Relaxed structures: P-4m2 Si3Ge(112) [diamond structure (110)] on Pnma GdGaO3(001)

1 cell of Si3Ge(112) on 1 of GdGaO3(001), with [1-10] along [100]; the film is strained by +1.1% and −2.3% in the plane and +0.2% along its normal. The learned potential PET-MAD placed the film on the substrate, for up to three pairs of terminations. DFT then relaxed up to 6 Å on each side of the interface, with the rest of the substrate held and the rest of the film rigid, and the same atoms of each slab alone.

The strained slab of P-4m2 Si3Ge(112) [diamond structure (110)] alone (Ge12H4Si36), relaxed in r2SCAN+rVV10:
52
Lattice="5.5285 0 0 0 7.5784 0 0 0 38.4" pbc="T T F"
Ge 1.051 1.917 7.748
Si 0.855 5.655 8.031
Si 5.351 0.066 8.617
Si 5.287 3.709 8.647
Si 2.028 1.908 10.038
Si 2.164 5.652 9.995
Ge 3.497 0.033 10.064
Si 3.486 3.736 10.104
Si 4.898 0.006 12.033
Si 0.765 1.877 12.026
Si 4.907 3.76 12.011
Ge 0.797 5.678 11.987
Si 2.137 1.845 13.953
Ge 3.523 3.776 13.962
Si 2.135 5.706 13.974
Si 3.549 7.564 13.964
Ge 0.758 1.89 15.904
Si 4.899 3.821 15.915
Si 0.785 5.678 15.905
Si 4.902 7.537 15.894
Ge 3.523 0.005 17.846
Si 3.549 3.792 17.847
Si 2.137 5.652 17.836
Si 2.135 1.935 17.857
Si 4.899 0.049 19.799
Si 0.785 1.907 19.789
Si 4.902 3.766 19.778
Ge 0.758 5.697 19.788
Si 3.549 0.021 21.73
Si 2.137 1.88 21.719
Ge 3.523 3.812 21.729
Si 2.135 5.742 21.74
Ge 0.758 1.926 23.671
Si 4.899 3.856 23.682
Si 0.785 5.714 23.672
Si 4.902 7.573 23.661
Ge 3.531 0.027 25.613
Si 2.141 1.954 25.621
Si 3.541 3.824 25.602
Si 2.134 5.687 25.593
Si 0.771 1.933 27.531
Si 4.897 3.797 27.526
Si 4.911 0.058 27.561
Ge 0.774 5.712 27.558
Si 3.523 0.054 29.45
Si 2.122 1.908 29.445
Ge 3.516 3.808 29.461
Si 2.175 5.742 29.483
H 4.373 0.09 30.68
H 1.26 1.905 30.666
H 4.418 3.779 30.705
H 1.303 5.745 30.695
